Relaxed structures: I4/mcm Ta5Si3(101) on P3221 SiO2(10-10)

1 cell of Ta5Si3(101) on 2 of SiO2(10-10), with [1-1-1] along [1-21-3]; the film is strained by −1.9% and −3.5% in the plane and +2.5% along its normal. The learned potential PET-MAD placed the film on the substrate, for up to three pairs of terminations. DFT then relaxed up to 6 Å on each side of the interface, with the rest of the substrate held and the rest of the film rigid, and the same atoms of each slab alone.

The interface (60 O, 48 Si and 30 Ta atoms), relaxed in r2SCAN+rVV10:
138
Lattice="4.874 5.3827 0 -4.874 5.3827 0 0 0 48" pbc="T T F"
O -0.401 4.505 6.609
O -0.401 9.888 6.609
Si -0.031 3.753 7.86
Si -0.031 9.136 7.86
O -0.739 2.419 8.402
O -0.739 7.802 8.402
O -3.799 4.196 8.956
O 1.075 4.196 8.956
O -2.746 6.56 9.546
O 2.128 6.56 9.546
Si -1.279 1.794 9.792
Si -1.279 7.177 9.792
Si -3.714 5.38 10.068
Si 1.16 5.38 10.068
O -0.319 0.599 10.298
O -0.319 5.982 10.298
O -1.312 2.972 10.894
O -1.312 8.355 10.894
O -3.178 4.76 11.451
O 1.696 4.76 11.451
Si -2.255 3.579 12.055
Si 2.619 3.579 12.055
O 1.676 2.396 12.619
O 1.676 7.778 12.619
O -1.33 4.193 13.219
O 3.544 4.193 13.219
O -0.345 1.19 13.788
O -0.345 6.573 13.788
Si 1.132 1.794 14.014
Si 1.132 7.177 14.014
Si -1.305 5.383 14.314
Si 3.569 5.383 14.314
O -2.782 5.987 14.54
O 2.092 5.987 14.54
O 1.107 2.984 15.108
O 1.107 8.367 15.108
O -0.762 4.779 15.706
O 4.112 4.779 15.706
Si 0.173 3.588 16.274
Si 0.173 8.971 16.274
O -0.762 2.398 16.842
O -0.762 7.781 16.842
O -3.767 4.193 17.44
O 1.107 4.193 17.44
O -2.782 6.573 18.009
O 2.092 6.573 18.009
Si -1.305 1.794 18.235
Si -1.305 7.177 18.235
Si -3.742 5.383 18.535
Si 1.132 5.383 18.535
O -0.345 0.604 18.761
O -0.345 5.987 18.761
O -1.33 2.984 19.329
O -1.33 8.367 19.329
O -3.199 4.779 19.927
O 1.675 4.779 19.927
Si -2.264 3.588 20.495
Si 2.61 3.588 20.495
O 1.675 2.398 21.063
O 1.675 7.781 21.063
O -1.33 4.193 21.661
O 3.544 4.193 21.661
O -0.345 1.19 22.23
O -0.345 6.573 22.23
Si 1.132 1.794 22.456
Si 1.132 7.177 22.456
Si -1.311 5.395 22.738
Si 3.576 5.378 22.761
O -2.8 5.964 22.951
O 2.101 5.991 22.968
O 1.163 3.038 23.494
O 0.997 8.267 23.668
O -0.726 4.833 24.132
O 4.09 4.734 24.161
Si 0.165 3.583 24.64
Si -0.146 8.739 24.716
O -0.832 2.316 24.876
O -1.307 7.6 24.879
O 1.012 4.093 25.923
O -2.869 5.616 25.921
O 2.057 6.454 26.236
Si -1.748 6.72 26.158
Si -1.346 1.719 26.288
O 0.42 8.95 26.263
O -0.383 0.571 26.812
O -0.367 6.148 26.845
Si 1.115 5.337 27.019
Si -3.955 5.011 27.055
O -1.251 3.052 27.214
O -2.132 7.712 27.416
Ta -0.183 7.786 28.366
Ta -0.812 3.628 28.962
Ta 1.905 2.52 29.319
Si 3.629 4.423 29.508
Ta -3.574 4.831 29.613
Si 2.007 7.8 29.686
Ta 1.26 5.406 29.792
Si -1.265 5.886 30.146
Ta -0.73 1.272 30.591
Ta -0.158 7.984 31.214
Si 0.395 3.375 31.514
Ta -2.152 3.82 31.891
Ta -2.87 6.812 31.917
Si 1.961 6.774 31.991
Ta 2.709 4.329 32.184
Si 0.386 10.22 32.434
Ta -0.147 5.551 32.839
Ta -0.767 1.545 33.473
Si -1.292 7.658 33.861
Ta 1.24 8.159 34.137
Ta -2.921 5.709 34.306
Si 1.989 5.712 34.306
Ta 1.241 3.264 34.473
Si -1.291 3.734 34.725
Ta -0.755 9.881 35.134
Ta -0.163 5.808 35.797
Si 0.375 1.19 36.206
Ta 2.716 7.046 36.456
Ta -2.873 4.608 36.623
Si 1.969 4.602 36.603
Ta -2.154 7.548 36.775
Si 0.373 8.024 37.027
Ta -0.183 3.422 37.413
Ta 4.108 4.719 38.094
Si -1.314 5.521 38.511
Ta 1.22 5.955 38.708
Si 1.978 3.497 38.901
Ta -2.945 3.516 38.953
Ta -3.667 6.459 39.056
Si -1.318 1.592 39.233
Ta -0.727 7.728 39.833
Ta -0.228 3.647 40.361
Ta 2.783 4.976 40.844
Si 0.426 9.834 40.919
Ta -2.094 5.468 41.168
Si 1.93 2.512 41.254
Ta 2.12 7.822 41.284
Si 0.448 5.923 41.442

The strained slab of I4/mcm Ta5Si3(101) alone (18 Si and 30 Ta atoms), relaxed in r2SCAN+rVV10:
48
Lattice="4.874 5.3827 0 -4.874 5.3827 0 0 0 25.92" pbc="T T F"
Ta -0.28 7.53 6.502
Ta -0.648 3.692 6.992
Si 3.634 4.4 7.224
Si 2.055 7.826 7.342
Ta 1.882 2.538 7.49
Ta -3.58 4.897 7.566
Ta 1.287 5.406 7.931
Si -1.269 5.859 8.19
Ta -0.748 1.261 8.482
Ta -0.106 7.986 9.136
Si 0.388 3.365 9.523
Ta -2.157 3.811 9.779
Ta -2.869 6.817 9.918
Si 1.993 6.774 9.988
Ta 2.737 4.33 10.166
Si 0.399 10.221 10.371
Ta -0.151 5.55 10.823
Ta -0.736 1.537 11.436
Si -1.276 7.653 11.854
Ta 1.255 8.152 12.106
Ta -2.907 5.702 12.275
Si 2.003 5.704 12.275
Ta 1.256 3.256 12.442
Si -1.277 3.727 12.694
Ta -0.74 9.874 13.103
Ta -0.149 5.801 13.766
Si 0.389 1.183 14.175
Ta 2.731 7.038 14.425
Ta -2.859 4.6 14.592
Si 1.984 4.595 14.572
Ta -2.14 7.541 14.744
Si 0.388 8.016 14.996
Ta -0.169 3.414 15.382
Ta 4.123 4.712 16.063
Si -1.299 5.513 16.48
Ta 1.234 5.947 16.677
Ta -2.93 3.508 16.922
Si 1.992 3.489 16.87
Ta -3.653 6.452 17.025
Si -1.304 1.585 17.202
Ta -0.713 7.72 17.802
Ta -0.213 3.639 18.33
Ta 2.797 4.968 18.813
Si 0.44 9.826 18.888
Ta -2.079 5.46 19.137
Si 1.944 2.504 19.223
Ta 2.134 7.815 19.253
Si 0.463 5.915 19.411

The interface (60 O, 48 Si and 30 Ta atoms), relaxed in r2SCAN+rVV10:
138
Lattice="4.874 5.3827 0 -4.874 5.3827 0 0 0 50.4" pbc="T T F"
O -0.401 4.505 7.635
O -0.401 9.888 7.635
Si -0.031 3.753 8.886
Si -0.031 9.136 8.886
O -0.739 2.419 9.428
O -0.739 7.802 9.428
O -3.799 4.196 9.982
O 1.075 4.196 9.982
O -2.746 6.56 10.572
O 2.128 6.56 10.572
Si -1.279 1.794 10.818
Si -1.279 7.177 10.818
Si -3.714 5.38 11.094
Si 1.16 5.38 11.094
O -0.319 0.599 11.324
O -0.319 5.982 11.324
O -1.312 2.972 11.92
O -1.312 8.355 11.92
O -3.178 4.76 12.477
O 1.696 4.76 12.477
Si -2.255 3.579 13.08
Si 2.619 3.579 13.08
O 1.676 2.396 13.645
O 1.676 7.778 13.645
O -1.33 4.193 14.245
O 3.544 4.193 14.245
O -0.345 1.19 14.813
O -0.345 6.573 14.813
Si 1.132 1.794 15.039
Si 1.132 7.177 15.039
Si -1.305 5.383 15.339
Si 3.569 5.383 15.339
O -2.782 5.987 15.565
O 2.092 5.987 15.565
O 1.107 2.984 16.134
O 1.107 8.367 16.134
O -0.762 4.779 16.732
O 4.112 4.779 16.732
Si 0.173 3.588 17.3
Si 0.173 8.971 17.3
O -0.762 2.398 17.868
O -0.762 7.781 17.868
O -3.767 4.193 18.466
O 1.107 4.193 18.466
O -2.782 6.573 19.035
O 2.092 6.573 19.035
Si -1.305 1.794 19.26
Si -1.305 7.177 19.26
Si -3.742 5.383 19.56
Si 1.132 5.383 19.56
O -0.345 0.604 19.786
O -0.345 5.987 19.786
O -1.33 2.984 20.355
O -1.33 8.367 20.355
O -3.199 4.779 20.953
O 1.675 4.779 20.953
Si -2.264 3.588 21.521
Si 2.61 3.588 21.521
O 1.675 2.398 22.089
O 1.675 7.781 22.089
O -1.33 4.193 22.687
O 3.544 4.193 22.687
O -0.345 1.19 23.255
O -0.345 6.573 23.255
Si 1.132 1.794 23.482
Si 1.132 7.177 23.482
Si -1.298 5.376 23.794
Si 3.551 5.385 23.768
O -2.777 5.986 24.012
O 2.079 5.987 23.999
O 1.117 2.985 24.572
O 1.13 8.4 24.568
O 3.995 4.69 25.14
O -0.741 4.758 25.188
Si 0.123 3.498 25.731
Si 0.128 8.959 25.714
O -0.857 2.257 26.12
O -0.64 7.622 26.227
O 0.826 9.736 26.932
O 0.981 3.898 27.042
O 2.273 6.1 27.372
O -2.646 6.448 27.403
Si -1.447 1.821 27.564
Si -1.186 7.065 27.634
Si 1.261 5.07 28.135
Si -3.768 5.465 28.076
O -2.002 3.138 28.296
O -0.212 5.889 28.297
O -0.199 1.09 28.389
O -1.102 8.242 28.707
Ta -2.453 4.061 29.956
Ta 0.229 5.46 30.541
Ta -0.312 8.561 30.459
Si 2.712 4.93 30.551
Ta 0.229 0.527 30.731
Si -0.277 3.025 30.773
Si -2.091 6.327 31.295
Ta 2.363 7.209 31.649
Ta 1.812 3.147 32.213
Si 1.248 9.342 32.522
Ta -1.087 4.356 32.943
Ta -0.356 7.349 32.926
Si -0.318 1.937 33.007
Ta 3.814 4.882 33.198
Si 1.254 5.359 33.465
Ta -3.092 6.1 33.886
Ta 2.384 7.473 34.512
Si -1.951 8.217 34.879
Ta 0.39 3.304 35.192
Ta -0.33 6.262 35.319
Si -0.368 0.867 35.351
Ta 0.383 9.192 35.508
Si -1.959 4.279 35.76
Ta 2.379 5.044 36.169
Ta -3.087 6.353 36.832
Si 1.249 7.118 37.241
Ta -1.092 2.209 37.491
Ta -0.382 5.143 37.661
Si 4.529 5.141 37.66
Ta -1.094 8.078 37.827
Si 1.253 3.19 38.089
Ta -3.07 3.946 38.461
Ta 2.385 5.295 39.11
Si -1.942 6.055 39.539
Ta 0.395 1.152 39.744
Si -0.365 9.447 39.922
Ta -0.303 4.073 40.037
Ta 0.402 7.029 40.154
Si 2.921 7.527 40.346
Ta 2.39 2.889 40.861
Ta -3.113 4.235 41.404
Ta 3.737 5.526 41.901
Si 1.245 4.867 42.087
Ta -1.069 5.989 42.247
Ta -0.567 2.948 42.409
Si -3.653 6.518 42.494
Si -0.419 8.483 42.453
Ta 1.733 7.247 42.838

The strained slab of I4/mcm Ta5Si3(101) alone (18 Si and 30 Ta atoms), relaxed in r2SCAN+rVV10:
48
Lattice="4.874 5.3827 0 -4.874 5.3827 0 0 0 25.92" pbc="T T F"
Ta -2.536 4.202 6.586
Si -0.346 2.988 6.974
Si 2.863 4.891 6.981
Ta -0.192 8.5 7.035
Ta 0.295 5.468 7.164
Ta 0.331 0.531 7.513
Si -2.005 6.48 7.538
Ta 2.362 7.208 8.022
Ta 1.724 3.131 8.609
Si 1.224 9.281 9.106
Ta -1.117 4.374 9.301
Ta -0.413 7.349 9.403
Si -0.383 1.964 9.514
Ta 3.745 4.884 9.685
Si 1.208 5.375 9.877
Ta -3.121 6.119 10.343
Ta 2.336 7.468 10.968
Si -1.976 8.218 11.356
Ta 0.373 3.317 11.626
Si -0.39 0.882 11.807
Ta -0.346 6.26 11.778
Ta 0.367 9.2 11.964
Si -1.975 4.288 12.216
Ta 2.363 5.052 12.625
Ta -3.103 6.362 13.288
Si 1.233 7.127 13.697
Ta -1.108 2.217 13.947
Si 4.513 5.15 14.116
Ta -0.398 5.152 14.117
Ta -1.109 8.086 14.283
Si 1.237 3.198 14.545
Ta -3.086 3.954 14.916
Ta 2.369 5.303 15.566
Si -1.958 6.064 15.995
Ta 0.379 1.161 16.2
Si -0.381 9.455 16.378
Ta -0.319 4.081 16.493
Ta 0.386 7.037 16.609
Si 2.905 7.535 16.802
Ta 2.374 2.897 17.317
Ta -3.129 4.244 17.86
Ta 3.721 5.534 18.357
Si 1.229 4.875 18.543
Ta -1.084 5.997 18.703
Ta -0.583 2.956 18.865
Si -0.435 8.492 18.909
Si -3.669 6.526 18.95
Ta 1.717 7.256 19.294

The interface (60 O, 48 Si and 30 Ta atoms), relaxed in r2SCAN+rVV10:
138
Lattice="4.874 5.3827 0 -4.874 5.3827 0 0 0 50.4" pbc="T T F"
O -0.401 4.505 7.486
O -0.401 9.888 7.486
Si -0.031 3.753 8.737
Si -0.031 9.136 8.737
O -0.739 2.419 9.279
O -0.739 7.802 9.279
O -3.799 4.196 9.833
O 1.075 4.196 9.833
O -2.746 6.56 10.423
O 2.128 6.56 10.423
Si -1.279 1.794 10.669
Si -1.279 7.177 10.669
Si -3.714 5.38 10.945
Si 1.16 5.38 10.945
O -0.319 0.599 11.175
O -0.319 5.982 11.175
O -1.312 2.972 11.771
O -1.312 8.355 11.771
O -3.178 4.76 12.328
O 1.696 4.76 12.328
Si -2.255 3.579 12.931
Si 2.619 3.579 12.931
O 1.676 2.396 13.496
O 1.676 7.778 13.496
O -1.33 4.193 14.096
O 3.544 4.193 14.096
O -0.345 1.19 14.664
O -0.345 6.573 14.664
Si 1.132 1.794 14.89
Si 1.132 7.177 14.89
Si -1.305 5.383 15.19
Si 3.569 5.383 15.19
O -2.782 5.987 15.416
O 2.092 5.987 15.416
O 1.107 2.984 15.985
O 1.107 8.367 15.985
O -0.762 4.779 16.583
O 4.112 4.779 16.583
Si 0.173 3.588 17.151
Si 0.173 8.971 17.151
O -0.762 2.398 17.719
O -0.762 7.781 17.719
O -3.767 4.193 18.317
O 1.107 4.193 18.317
O -2.782 6.573 18.885
O 2.092 6.573 18.885
Si -1.305 1.794 19.111
Si -1.305 7.177 19.111
Si -3.742 5.383 19.411
Si 1.132 5.383 19.411
O -0.345 0.604 19.637
O -0.345 5.987 19.637
O -1.33 2.984 20.206
O -1.33 8.367 20.206
O -3.199 4.779 20.804
O 1.675 4.779 20.804
Si -2.264 3.588 21.372
Si 2.61 3.588 21.372
O 1.675 2.398 21.94
O 1.675 7.781 21.94
O -1.33 4.193 22.538
O 3.544 4.193 22.538
O -0.345 1.19 23.106
O -0.345 6.573 23.106
Si 1.132 1.794 23.332
Si 1.132 7.177 23.332
Si -1.299 5.387 23.631
Si 3.564 5.385 23.627
O -2.782 5.978 23.84
O 2.088 5.985 23.847
O 1.093 2.966 24.445
O 1.097 8.375 24.43
O -0.7 4.827 25.023
O 4.074 4.759 25.022
Si 0.123 3.555 25.587
Si 0.067 8.888 25.568
O -0.876 7.623 25.932
O -1.004 2.448 25.971
O 1.007 3.944 26.889
O -2.938 6.36 26.905
O 0.809 9.397 26.902
O 1.89 6.406 27.027
Si -1.59 1.794 27.305
Si -1.471 6.936 27.258
Si -3.865 5.354 27.826
O -0.506 0.729 27.935
Si 1.057 5.258 27.869
O -0.531 5.736 27.891
O -1.55 8.028 28.444
O -1.811 2.863 28.535
Ta -2.389 4.53 29.952
Si 2.134 4.844 30.053
Ta -1.547 1.714 30.245
Si 0.955 1.083 30.321
Ta -1.664 7.807 30.336
Si 0.875 7.822 30.878
Ta 0.44 3.378 31.318
Si -0.741 5.644 31.703
Ta -0.248 10.028 31.696
Ta -2.317 3.592 32.499
Ta 1.81 5.89 32.519
Si 2.58 3.475 32.685
Ta -3.026 6.38 32.855
Si -0.728 1.532 32.993
Ta -0.174 7.606 33.451
Ta 0.426 3.592 34.132
Si -3.93 4.354 34.461
Ta 3.303 4.856 34.785
Si -2.308 7.79 34.946
Ta 2.592 7.805 34.883
Ta -1.602 5.336 35.13
Si 0.951 5.828 35.338
Ta 0.414 1.21 35.747
Ta -0.178 7.902 36.41
Si -0.715 3.284 36.819
Ta 1.817 3.757 37.069
Si -2.31 6.69 37.238
Ta 2.528 6.692 37.239
Ta -3.058 4.244 37.405
Si 4.157 4.717 37.656
Ta -0.166 5.484 38.043
Ta 0.405 1.454 38.696
Si 0.957 7.567 39.127
Ta -1.573 8.076 39.342
Si -2.311 5.624 39.508
Ta 2.571 5.578 39.567
Ta -1.589 3.205 39.708
Si 0.951 3.645 39.992
Ta 0.475 9.791 40.389
Ta -0.186 5.756 41.026
Si -0.733 1.159 41.303
Ta -3.042 6.986 41.553
Ta 1.838 7.546 41.882
Ta 2.465 4.516 41.986
Si -2.222 4.612 42.248
Si -0.705 7.994 42.316
Ta -0.105 3.316 42.504
Ta 0.292 10.272 43.006

The strained slab of I4/mcm Ta5Si3(101) alone (18 Si and 30 Ta atoms), relaxed in r2SCAN+rVV10:
48
Lattice="4.874 5.3827 0 -4.874 5.3827 0 0 0 25.92" pbc="T T F"
Si 1.063 1.185 6.518
Si 2.555 4.627 6.649
Ta -2.132 4.656 6.629
Ta -1.464 1.661 6.717
Ta -1.494 7.537 7.06
Si 1.059 8.011 7.12
Ta 0.415 3.491 7.583
Ta -0.109 10.131 8.09
Si -0.694 5.52 8.715
Ta 1.866 6.019 8.864
Ta -2.302 3.592 8.987
Si 2.621 3.588 9
Ta -3.022 6.524 9.208
Si -0.68 1.586 9.401
Ta -0.115 7.756 9.85
Ta 0.462 3.66 10.496
Si -3.87 4.446 10.92
Ta 3.349 4.918 11.142
Si -2.261 7.864 11.331
Ta 2.631 7.857 11.311
Ta -1.528 5.404 11.493
Si 1.008 5.888 11.743
Ta 0.471 1.269 12.152
Ta -0.12 7.962 12.815
Si -0.658 3.344 13.224
Ta 1.875 3.817 13.474
Si -2.252 6.75 13.643
Ta 2.585 6.752 13.644
Ta -3.001 4.303 13.81
Si 4.214 4.777 14.061
Ta -0.108 5.544 14.448
Ta 0.463 1.514 15.101
Si 1.014 7.627 15.532
Ta -1.515 8.136 15.748
Si -2.254 5.684 15.914
Ta 2.628 5.638 15.972
Ta -1.532 3.265 16.113
Si 1.009 3.704 16.398
Ta 0.532 9.851 16.794
Ta -0.129 5.816 17.431
Si -0.675 1.218 17.708
Ta -2.985 7.046 17.959
Ta 1.895 7.606 18.288
Ta 2.522 4.576 18.391
Si -2.165 4.672 18.653
Si -0.648 8.053 18.721
Ta -0.048 3.376 18.909
Ta 0.35 10.332 19.411
